Relaxed structures: amorphous Ge18Sb15Te51Se16

A learned potential made each cell by melting and quenching, and DFT then relaxed it at 0 K.

A cell of the glass, with its volume free (Ge18Sb14Se16Te50), relaxed in r2SCAN+rVV10:
98
Lattice="14.8337 0 0 0 14.8337 0 0 0 14.8337" pbc="T T T"
Te 7.242 3.697 0.106
Sb 1.124 5.722 0.145
Te 7.87 7.974 0.321
Te 13.083 12.887 0.438
Te 3.63 1.797 0.697
Te 4.211 13.865 0.74
Te 6.941 14.189 0.77
Te 2.589 8.125 0.92
Ge 7.355 10.499 0.884
Se 4.888 10.753 0.88
Ge 13.33 2.114 1.005
Te 10.779 9.797 1.099
Te 5.577 6.735 1.291
Te 0.44 9.914 1.291
Se 13.388 6.496 1.373
Te 11.236 3.84 1.855
Sb 8.757 2.541 2.329
Se 0.836 14.263 2.408
Te 0.301 3.468 2.631
Te 10.034 14.234 2.576
Ge 1.965 1.49 2.691
Ge 14.112 8.177 2.904
Ge 4.754 10.336 3.222
Sb 8.774 11.117 3.173
Ge 5.821 8.098 3.542
Se 7.759 4.682 3.562
Te 3.611 4.82 3.638
Sb 5.356 2.554 3.819
Te 6.159 12.434 4.124
Te 2.434 10.718 4.283
Se 13.482 12.104 4.253
Te 1.066 7.013 4.382
Te 8.173 8.608 4.439
Se 12.391 8.891 4.37
Ge 11.623 13.656 4.566
Ge 14.709 14.103 4.604
Se 3.231 1.212 4.679
Ge 8.419 0.024 4.778
Se 12.919 0.789 5.02
Te 11.702 5.336 5.201
Se 9.799 2.081 5.409
Te 4.725 6.612 5.369
Ge 8.108 3.73 5.744
Ge 14.217 5.589 5.854
Sb 14.204 9.485 6.189
Se 6.018 2.743 6.346
Te 9.812 13.011 6.267
Te 0.23 3.206 6.603
Te 3.757 10.068 6.63
Te 1.583 14.068 6.593
Ge 5.521 11.985 6.652
Te 10.156 9.05 7.259
Te 8.254 5.71 7.431
Se 4.916 14.146 7.488
Sb 11.078 6.422 7.724
Te 14.166 7.162 7.936
Te 12.326 10.663 7.929
Te 12.869 3.296 8.313
Sb 3.333 4.602 8.269
Te 0.553 12.135 8.304
Te 7.188 11.261 8.553
Se 4.389 6.886 9.027
Te 8.266 0.56 9.336
Te 12.194 14.346 9.271
Ge 6.322 13.638 9.361
Se 1.436 9.166 9.978
Te 4.638 2.786 10.056
Te 0.929 0.676 10.171
Te 1.216 4.737 10.185
Sb 7.149 8.252 10.438
Ge 13.27 1.76 10.52
Sb 7.8 3.925 10.535
Sb 3.598 11.362 10.658
Ge 14.272 13.169 10.685
Se 10.565 4.106 10.801
Te 11.183 6.61 10.89
Sb 9.999 13.88 11.002
Sb 2.912 7.222 11.185
Te 8.895 10.197 11.513
Te 4.974 13.727 11.557
Te 12.648 10.184 11.702
Ge 2.852 3.503 11.873
Te 5.03 9.245 12.098
Ge 0.39 9.726 12.065
Te 7.29 6.09 12.267
Te 7.396 1.985 12.716
Te 0.001 7.145 12.727
Te 1.826 1.298 12.829
Te 1.93 11.723 12.924
Te 10.409 0.877 13.184
Te 13.16 14.791 13.272
Te 13.564 3.706 13.536
Se 3.562 5.039 13.515
Se 10.809 6.871 13.496
Te 7.675 12.125 13.664
Sb 10.795 4.112 13.794
Sb 11.107 11.586 13.804
Ge 12.846 8.228 14.391

A cell of the glass, with its volume free (Ge18Sb16Se16Te52), relaxed in r2SCAN+rVV10:
102
Lattice="15.0816 0 0 0 15.0816 0 0 0 15.0816" pbc="T T T"
Te 9.353 2.73 0.236
Te 14.725 9.161 0.372
Ge 2.076 4.385 0.535
Sb 4.219 1.373 0.766
Ge 12.323 1.49 1.19
Te 6.013 6.836 1.433
Ge 1.345 7.466 1.429
Se 7.515 12.34 1.38
Sb 12.485 12.439 1.445
Te 10.499 14.527 1.398
Se 4.164 3.846 1.568
Ge 9.454 4.929 1.65
Sb 10.35 8.688 1.823
Te 6.544 0.668 2.228
Te 0.274 5.198 2.236
Te 7.434 9.014 2.438
Te 14.29 0.067 2.487
Te 1.615 11.924 2.996
Te 7.257 5.022 3.128
Sb 4.377 11.429 3.338
Te 11.441 5.079 3.423
Ge 11.494 2.397 3.509
Te 2.825 8.142 3.516
Te 10.463 11.328 3.571
Ge 4.982 14.115 3.65
Te 13.666 8.939 3.857
Te 2.927 0.602 4.176
Ge 1 9.799 4.458
Te 9.272 1.88 4.914
Te 10.164 14.292 5.026
Te 13.497 1.9 5.242
Sb 3.081 4.523 5.163
Ge 12.411 10.802 5.168
Te 4.882 2.335 5.488
Te 14.141 12.846 5.461
Se 6.609 14.18 5.451
Se 5.619 7.731 5.564
Se 7.834 10.606 5.738
Sb 9.047 4.892 5.869
Se 3.969 11.525 5.93
Te 14.249 5.434 6.159
Ge 12.445 14.801 6.173
Te 9.604 7.567 6.536
Ge 6.175 12.087 6.538
Ge 4.829 5.845 6.776
Ge 7.265 8.651 7.027
Te 0.937 9.68 7.06
Te 1.316 3.971 7.303
Te 6.745 4.179 7.448
Te 11.616 10.182 7.56
Te 1.184 0.473 7.668
Te 10.813 3.635 7.777
Ge 14.582 11.842 8.032
Sb 4.455 0.625 8.122
Te 13.595 7.031 8.216
Te 7.397 0.618 8.425
Sb 10.286 12.61 8.38
Se 1.709 13.091 8.394
Te 12.312 14.552 8.75
Te 3.637 6.766 8.87
Se 3.965 3.058 8.979
Te 6.548 12.232 9.122
Ge 6.908 9.627 9.419
Te 11.544 5.508 9.596
Te 0.272 1.439 10.067
Te 8.112 6.322 10.061
Te 9.175 8.937 10.54
Sb 13.352 10.026 10.542
Ge 5.565 6.691 10.632
Se 4.08 0.009 10.802
Te 10.874 11.73 11.021
Te 7.755 0.715 11.129
Se 3.212 11.414 11.092
Sb 2.822 2.389 11.222
Te 0.237 4.752 11.227
Te 1.13 8.546 11.224
Se 5.436 9 11.233
Sb 1.865 13.666 11.32
Se 8.064 3.288 11.362
Te 12.233 7.915 12.133
Se 4.605 5.202 12.229
Te 12.352 1.747 12.428
Te 14.193 11.865 12.539
Te 6.929 12.342 12.511
Sb 14.74 6.909 13.04
Sb 10.748 4.019 13.061
Ge 4.421 11.998 13.102
Ge 14.242 3.361 13.172
Sb 1.371 10.356 13.394
Sb 6.656 4.092 13.491
Se 5.46 1.787 13.562
Te 9.599 14.603 13.844
Se 3.004 13.686 13.922
Te 1.107 2.164 14.529
Se 2.661 6.57 14.701
Te 12.865 4.934 14.751
Sb 7.403 10.375 14.803
Ge 7.018 14.114 14.756
Te 9.571 6.737 14.873
Te 4.495 10.1 14.909
Te 10.953 10.516 14.865
Te 14.407 14.055 14.979

A cell of the glass, with its volume free (Ge18Sb14Se16Te50), relaxed in r2SCAN+rVV10:
98
Lattice="14.8963 0 0 0 14.8963 0 0 0 14.8963" pbc="T T T"
Te 11.643 10.356 0.012
Te 14.306 3.114 0.064
Te 2.315 4.907 0.062
Sb 9.563 8.37 0.38
Ge 10.233 12.753 0.501
Sb 0.549 9.284 0.647
Te 7.597 10.32 0.601
Te 12.627 14.145 0.746
Se 10.407 4.863 1.036
Te 3.648 10.599 1.024
Te 5.669 2.496 1.345
Te 13.364 7.355 1.258
Sb 12.07 2.915 1.69
Te 2.425 14.886 1.696
Se 6.294 13.328 1.775
Te 1.051 6.765 2.085
Ge 3.974 12.901 2.212
Te 9.229 0.816 2.35
Se 4.426 6.17 2.675
Sb 12.068 10.192 2.939
Te 14.388 12.11 2.866
Se 10.396 12.262 3.026
Sb 6.559 0.584 3.242
Ge 8.274 10.789 3.2
Ge 4.477 3.827 3.253
Te 13.232 4.65 3.627
Te 9.577 8.418 3.7
Te 2.006 3.319 3.854
Te 5.665 9.474 4.415
Sb 1.605 14.245 4.4
Te 13.067 0.443 4.471
Se 3.528 12.48 4.513
Ge 5.678 6.889 4.56
Te 7.807 5.396 4.663
Te 1.378 9.176 4.748
Sb 10.277 0.123 4.937
Ge 12.602 7.512 5.014
Ge 14.53 11.079 5.254
Ge 12.704 2.857 5.405
Te 5.916 3.42 5.425
Te 2.81 1.555 5.861
Te 10.212 2.769 6.086
Te 0.328 7.022 6.139
Te 12.268 10.112 6.13
Te 7.857 12.128 6.071
Ge 7.77 9.495 6.395
Te 4.396 6.321 6.833
Te 11.168 6.181 6.892
Se 14.325 3.399 7.111
Sb 3.972 9.234 7.12
Te 1.073 12.243 7.082
Te 11.647 13.182 7.927
Ge 9.491 11.72 8.123
Ge 12.935 4.919 8.269
Te 9.909 9.149 8.256
Sb 7.005 6.234 8.358
Se 7.377 3.655 8.526
Ge 0.376 8.114 8.596
Te 6.323 9.461 8.655
Te 4.266 12.177 8.948
Te 10.405 0.462 9.072
Te 3.339 3.523 9.123
Te 2.972 14.756 9.104
Te 5.999 0.41 9.36
Se 2.666 8.273 9.435
Te 14.118 10.343 9.414
Te 0.223 13.773 9.377
Se 11.346 3.945 9.737
Se 14.333 6.208 9.788
Se 8.544 12.001 10.327
Ge 2.416 10.715 10.518
Sb 5.778 3.065 10.552
Te -0.001 2.364 10.733
Te 5.62 6.376 10.886
Sb 11.658 7.04 11.057
Ge 9.728 13.943 11.14
Sb 1.973 4.313 11.497
Sb 6.052 13.343 11.484
Ge 12.686 3.391 11.671
Te 13.156 9.314 11.797
Se 8.909 4.178 12.042
Se 11.626 12.825 12.044
Se 4.324 10.225 12.126
Te 9.253 8.357 12.28
Ge 7.747 6.188 12.429
Te 0.399 14.688 12.448
Se 11.334 1.73 12.746
Te 8.091 0.009 12.893
Te 1.25 8.144 13.034
Ge 12.701 14.668 13.135
Te 3.567 2.819 13.18
Te 12.991 5.453 13.184
Te 0.606 11.832 13.166
Te 3.968 14.211 13.294
Ge 3.22 11.736 13.581
Te 3.702 7.17 13.961
Sb 8.514 3.665 14.657
Se 7.048 5.887 14.69

A cell of the glass, with its volume free (Ge18Sb16Se16Te52), relaxed in r2SCAN+rVV10:
102
Lattice="15.0412 0 0 0 15.0412 0 0 0 15.0412" pbc="T T T"
Te 2.396 8.264 0.067
Te 0.544 0.737 0.36
Ge 10.805 11.862 0.417
Te 4.462 2.059 0.901
Te 7.848 4.189 1.002
Ge 14.297 11.314 0.988
Ge 2.998 14.693 0.961
Se 12.696 13.072 1.241
Te 8.509 8.128 1.292
Ge 7.807 13.651 1.438
Te 5.276 10.934 1.498
Se 13.332 9.225 1.567
Te 11.499 1.385 1.714
Te 1.472 11.968 2.111
Te 9.123 11.375 2.393
Te 4.9 6.685 2.544
Sb 10.909 4.1 2.551
Sb 3.246 9.12 2.627
Te 13.842 3.902 3.1
Te 9.412 0.222 3.151
Ge 7.428 6.963 3.614
Se 1.033 7.29 3.882
Te 2.449 3.854 4.113
Te 11.021 7 4.096
Te 3.585 14.303 4.207
Te 5.606 1.113 4.35
Te 14.746 14.659 4.32
Sb 10.787 13.081 4.452
Te 13.054 10.465 4.726
Se 9.773 3.241 4.762
Sb 12.975 1.773 4.972
Se 7.052 9.119 4.975
Ge 10.471 9.483 5.068
Ge 0.063 8.916 5.244
Sb 3.915 5.978 5.333
Sb 0.179 4.888 5.519
Te 1.925 10.8 5.699
Sb 1.762 0.941 5.819
Se 6.104 4.464 5.776
Ge 10.009 5.333 5.846
Se 8.521 12.867 5.786
Ge 5.886 0.675 6.904
Se 14.547 2.6 6.899
Ge 7.764 5.722 6.919
Te 11.82 14.478 6.884
Ge 7.666 8.157 7.049
Se 12.023 5.293 7.181
Sb 14.83 12.258 7.231
Te 3.39 9.077 7.33
Se 5.517 13.409 7.347
Se 14.449 8.09 7.369
Ge 9.286 14.403 7.488
Se 8.06 1.409 7.599
Te 10.271 8.478 7.625
Se 4.245 2.016 8.043
Te 2.234 5.173 7.973
Te 1.543 14.277 8.146
Ge 1.485 7.631 8.484
Se 11.196 2.008 9.134
Se 7.608 4.774 9.099
Te 6.329 9.215 9.06
Te 9.333 10.82 9.064
Ge 11.541 4.337 9.283
Te 12.183 10.941 9.326
Te 0.371 11.049 9.732
Te 6.058 13.595 9.882
Te 3.076 11.921 10.02
Te 4.361 5.848 10.053
Te 9.068 13.623 10.109
Ge 9.576 5.28 10.345
Sb 3.781 0.783 10.408
Te 14.403 0.117 10.573
Te 13.271 7.526 10.638
Te 1.261 2.284 10.856
Te 13.617 4.766 10.87
Te 11.992 13.18 10.968
Te 9.929 7.712 11.212
Sb 1.145 8.201 11.151
Ge 7.39 8.298 11.352
Sb 10.303 1.449 11.509
Te 5.412 2.678 11.758
Te 3.701 9.867 11.751
Te 2.274 5.685 11.944
Se 9.35 3.859 12.237
Te 6.061 6.358 12.426
Te 12.862 0.946 12.792
Te 7.322 10.35 12.95
Te 5.802 13.793 13.335
Te 3.038 14.241 13.263
Te 14.876 11.288 13.446
Ge 12.759 3.993 13.504
Te 11.095 10.101 13.541
Sb 1.929 2.575 13.81
Ge 5.959 1.33 13.924
Sb 13.433 8.593 14.059
Sb 8.993 6.116 14.24
Te 9.338 13.626 14.219
Te 0.157 4.822 14.35
Sb 2.629 11.014 14.374
Te 8.418 1.735 14.83
Sb 6.038 8.715 14.935
Te 11.79 6.146 15.003

A cell of the glass, with its volume free (Ge18Sb14Se16Te50), relaxed in r2SCAN+rVV10:
98
Lattice="14.8989 0 0 0 14.8989 0 0 0 14.8989" pbc="T T T"
Ge 0.155 0.024 0.217
Ge 11.779 4.035 0.192
Te 2.755 10.365 0.227
Ge 7.124 11.452 0.445
Se 9.057 12.792 0.578
Te 2.61 6.402 0.719
Sb 1.934 3.553 0.821
Sb 11.401 0.426 0.967
Te 13.576 8.911 1.11
Te 6.952 8.969 1.279
Se 13.615 1.616 1.528
Te 9.352 2.379 1.59
Te 4.654 3.251 1.738
Ge 13.816 6.364 1.802
Te 5.314 0.277 1.873
Sb 9.738 7.135 1.871
Te 7.391 5.539 2.065
Te 5.533 12.287 2.316
Te 1.542 13.023 2.371
Te 11.691 5.189 2.857
Ge 1.185 6.346 2.891
Te 11.744 9.993 2.89
Ge 8.609 13.777 2.862
Te 11.339 13.864 3.425
Te 3.765 9.539 3.57
Te 1.349 0.515 3.757
Ge 3.923 0.322 4.111
Sb 8.284 1.755 4.121
Ge 3.898 3.845 4.202
Te 7.957 11.515 4.181
Te 1.308 4.089 4.305
Ge 2.648 11.781 4.472
Ge 7.058 5.725 4.636
Te 13.734 10.809 4.698
Te 1.783 8.009 4.811
Ge 10.729 1.039 5.058
Se 4.726 5.876 5.064
Se 4.427 13.228 5.32
Te 12.756 2.658 5.415
Se 4.663 2.061 5.576
Te 8.752 4.093 5.713
Se 7.849 7.64 5.809
Te 10.256 11.451 5.95
Te 11.521 7.404 6.211
Sb 6.104 9.468 6.476
Te 1.463 11.056 6.718
Sb 14.01 6.229 6.75
Sb 12.677 9.766 7.163
Te 13.431 13.798 7.287
Te 10.6 0.017 7.42
Te 1.149 2.11 7.382
Te 1.509 13.869 7.482
Se 3.142 4.749 7.914
Ge 8.626 11.847 7.942
Te 6.882 13.902 7.851
Sb 13.211 1.584 8.043
Te 3.969 8.437 8.097
Te 0.015 8.336 8.347
Se 10.78 4.427 8.491
Se 7.64 9.79 8.599
Se 6.733 5.169 8.97
Te 13.273 4.752 9.077
Ge 4.542 6.128 9.244
Te 4.937 1.436 9.371
Te 4.62 12.112 9.545
Sb 2.199 3.3 9.842
Se 8.88 1.774 9.988
Se 9.755 12.501 10.019
Ge 8.185 14.293 10.095
Te 1.086 14.36 10.338
Te 11.149 7.739 10.491
Ge 10.231 5.285 10.645
Te 13.066 11.348 10.698
Te 2.877 10.248 10.801
Ge 7.791 5.517 11.068
Te 0.969 5.685 11.089
Ge 6.738 1.934 11.209
Sb 3.805 14.22 11.259
Sb 8.976 9.467 11.526
Se 12.283 0.433 11.579
Te 3.655 5.739 11.701
Se 7.159 7.603 11.974
Se 11.566 3.865 12.055
Te 14.415 9.62 12.304
Ge 10.275 1.711 12.387
Te 7.115 14.537 12.463
Sb 11.661 12.967 12.633
Te 0.18 1.373 12.732
Te 7.042 3.851 12.946
Te 6.262 11.102 12.89
Te 2.12 12.005 12.876
Sb 12.302 7.898 13.268
Te 2.811 2.161 13.438
Te 10.457 9.939 13.932
Sb 4.974 8.845 14.084
Te 9.905 5.906 14.251
Se 14.022 5.224 14.627
Te 13.455 12.769 14.765

A cell of the glass, with its volume free (Ge18Sb16Se16Te52), relaxed in r2SCAN+rVV10:
102
Lattice="15.1039 0 0 0 15.1039 0 0 0 15.1039" pbc="T T T"
Te 6.416 1.615 0.094
Te 12.456 9.394 0.226
Sb 11.433 12.162 0.282
Se 2.712 15.08 0.891
Te 9.809 14.853 1.044
Te 1.166 8.458 1.067
Ge 3.669 2.242 1.212
Te 1.285 3.82 1.216
Sb 14.298 0.26 1.374
Te 1.341 11.764 2.1
Te 5.979 12.592 2.091
Te 12.297 2.106 2.182
Sb 3.443 9.904 2.167
Se 13.598 6.103 2.446
Te 13.112 13.022 2.408
Te 4.897 5.594 2.599
Se 10.1 11.682 2.69
Te 8.047 2.242 2.85
Te 7.062 8.648 2.8
Ge 7.84 11.113 3.119
Sb 14.334 3.758 3.25
Te 9.729 4.839 3.203
Sb 2.722 13.966 3.22
Ge 0.582 7.077 3.306
Ge 5.993 3.53 3.843
Te 0.388 0.334 3.939
Sb 2.446 4.823 3.876
Te 10.794 7.499 3.874
Te 3.804 2.075 4.055
Se 14.566 8.864 4.509
Se 3.379 9.079 4.649
Sb 10.765 14.736 4.625
Te 6.37 0.025 5.077
Te 7.989 7.787 5.261
Ge 11.099 10.721 5.443
Ge 9.356 4.103 5.694
Ge 1.331 9.664 5.692
Te 8.259 11.193 5.787
Ge 8.545 13.809 5.844
Te 0.801 12.151 6.056
Te 6.721 4.282 6.311
Ge 11.808 7.008 6.272
Te 4.679 13.315 6.336
Te 10.682 1.897 6.457
Se 3.534 4.907 6.494
Te 13.915 5.385 6.566
Te 11.901 13.061 6.577
Te 14.136 1.293 6.904
Te 5.882 8.573 7.126
Te 1.811 0.996 7.167
Se 9.993 5.793 7.289
Ge 3.961 6.929 7.589
Sb 7.287 1.628 7.657
Te 11.807 9.152 7.723
Te 1.695 8.352 8.064
Se 3.761 11.301 8.528
Te 8.149 13.878 8.527
Se 5.035 1.665 8.867
Sb 1.131 11.889 8.927
Sb 4.892 14.094 9.036
Sb 14.672 6.4 9.087
Te 13.404 1.484 9.489
Se 1.57 4.756 9.491
Te 1.949 14.629 9.499
Te 9.239 2.931 9.592
Se 13.682 13.438 9.552
Te 6.981 6.219 9.687
Se 4.41 6.112 9.844
Se 7.836 10.335 9.806
Te 12.648 4.212 10.107
Sb 10.106 0.247 10.183
Ge 10.337 10.439 10.177
Sb 4.097 10.241 10.944
Se 13.495 9.932 11.02
Ge 7.703 8.377 11.115
Ge 12.885 12.24 11.36
Te 10.284 7.944 11.559
Se 10.558 12.422 11.791
Te 8.055 4.509 11.863
Ge 1.68 4.577 11.904
Te 6.059 12.088 11.964
Te 1.983 11.745 12.069
Te 8.113 0.263 12.228
Ge 13.161 3.28 12.51
Te 12.268 0.797 12.819
Te 0.491 2.449 12.806
Te 4.111 4.412 12.755
Se 0.846 6.534 13.008
Te 4.456 1.132 13.117
Sb 14.924 10.076 13.217
Ge 6.662 8.408 13.417
Te 14.119 12.785 13.63
Ge 9.924 1.03 13.932
Te 4.52 13.479 13.86
Te 4.189 8.949 13.963
Te 12.086 4.832 14.306
Te 9.566 3.603 14.438
Te 7.162 6.092 14.364
Sb 10.112 8.003 14.503
Te 8.283 10.156 14.521
Sb 2.841 6.361 14.73
Ge 7.176 13.96 15.034
